Relaxed structures from a DFT study of these cases:
- In in place of one Ir atom in the top plane of the stepped Ir(211) surface
- In in place of one Ir atom 0.7 Å below the stepped Ir(211) surface
- In in place of one Ir atom 2.2 Å below the stepped Ir(211) surface
- In in place of one Ir atom 4.6 Å below the stepped Ir(211) surface

They can include metastable forms, forms that only their symmetry keeps from distorting, and reference structures, such as a clean host or a free molecule. Many lattices were held, and may come from another functional. Learned potentials proposed many of the starting structures, and made any amorphous part.

A slab (1 In and 55 Ir atoms), relaxed in rev-vdW-DF2 with the first 16 atoms held:
56
Lattice="8.6346 0 0 -1.7269 8.4602 0 0 0 23.7" pbc="T T F"
Ir 4.317 1.762 5.5
Ir 6.044 3.878 5.5
Ir -0.864 5.993 5.5
Ir 0.864 8.108 5.5
Ir 6.908 1.41 6.288
Ir 0 3.525 6.288
Ir 1.727 5.64 6.288
Ir 3.454 7.755 6.288
Ir 0.864 1.058 7.076
Ir 2.59 3.173 7.076
Ir 4.317 5.288 7.076
Ir 6.044 7.403 7.076
Ir 3.454 0.705 7.865
Ir 5.181 2.82 7.865
Ir 6.908 4.935 7.865
Ir 0 7.05 7.865
Ir 6.06 0.333 8.624
Ir 7.789 2.45 8.63
Ir 0.884 4.569 8.63
Ir 2.613 6.685 8.624
Ir 1.74 2.104 9.432
Ir 3.468 4.219 9.43
Ir 5.189 6.338 9.435
Ir -1.713 8.449 9.43
Ir 4.327 1.755 10.203
Ir 6.049 3.869 10.199
Ir -0.855 5.989 10.199
Ir 0.873 8.099 10.203
Ir 6.92 1.405 10.968
Ir 0.001 3.524 10.983
Ir 1.733 5.628 10.968
Ir 3.458 7.751 10.992
Ir 0.866 1.056 11.789
Ir 2.592 3.17 11.789
Ir 4.317 5.288 11.788
Ir 6.043 7.402 11.788
Ir 5.176 2.818 12.54
Ir 6.909 4.933 12.533
Ir 0 7.054 12.54
Ir 3.458 0.701 12.562
Ir 6.062 0.323 13.348
Ir 7.784 2.442 13.315
Ir 0.89 4.573 13.315
Ir 2.623 6.685 13.348
Ir 5.214 6.317 14.15
Ir 1.743 2.101 14.21
Ir 3.464 4.231 14.185
Ir 6.908 8.449 14.184
Ir 4.306 1.787 14.848
Ir 0.837 8.114 14.848
Ir 6.032 3.87 14.855
Ir -0.86 6.005 14.855
Ir 6.896 1.508 15.587
Ir -0.068 3.58 15.566
Ir 1.628 5.632 15.587
In 3.497 7.72 16.025

A slab (1 In and 55 Ir atoms), relaxed in rev-vdW-DF2 with the first 16 atoms held:
56
Lattice="8.6346 0 0 -1.7269 8.4602 0 0 0 23.7" pbc="T T F"
Ir 4.317 1.762 5.5
Ir 6.044 3.878 5.5
Ir -0.864 5.993 5.5
Ir 0.864 8.108 5.5
Ir 6.908 1.41 6.288
Ir 0 3.525 6.288
Ir 1.727 5.64 6.288
Ir 3.454 7.755 6.288
Ir 0.864 1.058 7.076
Ir 2.59 3.173 7.076
Ir 4.317 5.288 7.076
Ir 6.044 7.403 7.076
Ir 3.454 0.705 7.865
Ir 5.181 2.82 7.865
Ir 6.908 4.935 7.865
Ir 0 7.05 7.865
Ir 6.061 0.339 8.626
Ir 7.792 2.449 8.619
Ir 0.886 4.564 8.626
Ir 2.613 6.681 8.619
Ir 1.741 2.102 9.43
Ir 3.47 4.219 9.43
Ir 5.191 6.34 9.427
Ir -1.72 8.451 9.427
Ir 4.323 1.758 10.214
Ir 6.056 3.877 10.195
Ir -0.864 5.995 10.208
Ir 0.867 8.097 10.195
Ir 6.911 1.404 10.974
Ir 0.006 3.523 10.975
Ir 1.731 5.635 10.975
Ir 3.46 7.753 10.974
Ir 0.869 1.052 11.787
Ir 2.6 3.165 11.797
Ir 4.324 5.283 11.787
Ir 6.051 7.397 11.791
Ir 6.898 4.933 12.533
Ir 0.001 7.061 12.533
Ir 3.469 0.718 12.571
Ir 5.172 2.803 12.57
Ir 6.051 0.347 13.314
Ir 7.781 2.441 13.327
Ir 0.884 4.566 13.324
Ir 2.619 6.693 13.328
Ir 1.706 2.107 14.15
Ir 3.457 4.252 14.15
Ir 5.199 6.326 14.195
Ir -1.704 8.447 14.195
Ir 6.094 3.897 14.866
Ir -0.863 5.993 14.867
Ir 0.854 8.055 14.866
Ir 6.815 1.425 15.559
In 4.077 1.959 15.6
Ir -0.039 3.575 15.582
Ir 1.67 5.669 15.582
Ir 3.421 7.843 15.559

A slab (1 In and 55 Ir atoms), relaxed in rev-vdW-DF2 with the first 16 atoms held:
56
Lattice="8.6346 0 0 -1.7269 8.4602 0 0 0 23.7" pbc="T T F"
Ir 4.317 1.762 5.5
Ir 6.044 3.878 5.5
Ir -0.864 5.993 5.5
Ir 0.864 8.108 5.5
Ir 6.908 1.41 6.288
Ir 0 3.525 6.288
Ir 1.727 5.64 6.288
Ir 3.454 7.755 6.288
Ir 0.864 1.058 7.076
Ir 2.59 3.173 7.076
Ir 4.317 5.288 7.076
Ir 6.044 7.403 7.076
Ir 3.454 0.705 7.865
Ir 5.181 2.82 7.865
Ir 6.908 4.935 7.865
Ir 0 7.05 7.865
Ir 6.062 0.338 8.627
Ir 7.795 2.456 8.61
Ir 0.884 4.566 8.627
Ir 2.606 6.676 8.609
Ir 1.738 2.104 9.437
Ir 3.467 4.221 9.437
Ir 5.195 6.336 9.43
Ir -1.715 8.449 9.43
Ir 4.332 1.75 10.218
Ir 6.049 3.872 10.206
Ir -0.844 5.977 10.195
Ir 0.87 8.104 10.206
Ir 6.944 1.434 10.947
Ir 3.438 7.715 10.947
Ir 0.014 3.522 10.986
Ir 1.732 5.627 10.986
Ir 0.845 1.05 11.796
Ir 2.597 3.167 11.796
Ir 4.321 5.308 11.796
Ir 6.082 7.372 11.781
Ir 3.417 0.717 12.549
Ir 5.161 2.854 12.549
Ir 6.904 4.937 12.545
Ir -0.003 7.053 12.544
In 6.075 0.327 13.316
Ir 0.893 4.558 13.344
Ir 7.827 2.481 13.35
Ir 2.588 6.64 13.35
Ir 1.753 2.094 14.214
Ir 3.48 4.209 14.214
Ir 5.208 6.276 14.27
Ir -1.653 8.447 14.269
Ir 4.322 1.758 14.914
Ir 6.056 3.848 14.877
Ir -0.859 5.988 14.863
Ir 0.894 8.102 14.877
Ir 6.901 1.46 15.616
Ir -0.039 3.568 15.6
Ir 1.677 5.67 15.6
Ir 3.404 7.752 15.615

A slab (1 In and 55 Ir atoms), relaxed in rev-vdW-DF2 with the first 16 atoms held:
56
Lattice="8.6346 0 0 -1.7269 8.4602 0 0 0 23.7" pbc="T T F"
Ir 4.317 1.762 5.5
Ir 6.044 3.878 5.5
Ir -0.864 5.993 5.5
Ir 0.864 8.108 5.5
Ir 6.908 1.41 6.288
Ir 0 3.525 6.288
Ir 1.727 5.64 6.288
Ir 3.454 7.755 6.288
Ir 0.864 1.058 7.076
Ir 2.59 3.173 7.076
Ir 4.317 5.288 7.076
Ir 6.044 7.403 7.076
Ir 3.454 0.705 7.865
Ir 5.181 2.82 7.865
Ir 6.908 4.935 7.865
Ir 0 7.05 7.865
Ir 6.064 0.337 8.626
Ir 7.79 2.451 8.626
Ir 0.874 4.551 8.601
Ir 2.624 6.694 8.601
Ir 1.734 2.125 9.442
Ir 3.488 4.202 9.415
Ir 5.172 6.337 9.442
Ir -1.718 8.453 9.441
Ir 4.322 1.754 10.214
Ir 6.053 3.874 10.213
Ir -0.895 5.992 10.203
Ir 0.857 8.139 10.203
Ir 6.917 1.403 11.004
Ir -0.028 3.471 10.997
In 1.729 5.638 11.004
Ir 3.501 7.793 10.997
Ir 0.871 1.051 11.814
Ir 2.611 3.133 11.83
Ir 4.359 5.275 11.829
Ir 6.051 7.396 11.814
Ir 3.454 0.682 12.566
Ir 5.18 2.82 12.557
Ir 6.93 4.939 12.566
Ir -0.034 7.076 12.6
Ir 6.076 0.331 13.354
Ir 7.798 2.44 13.354
Ir 0.881 4.551 13.409
Ir 2.625 6.686 13.408
Ir 1.75 2.095 14.229
Ir 3.471 4.216 14.222
Ir 5.205 6.326 14.229
Ir -1.72 8.454 14.239
Ir 4.327 1.762 14.882
Ir 6.046 3.868 14.882
Ir -0.857 5.985 14.911
Ir 0.872 8.102 14.911
Ir 6.856 1.452 15.622
Ir -0.079 3.542 15.617
Ir 1.672 5.685 15.625
Ir 3.421 7.828 15.617
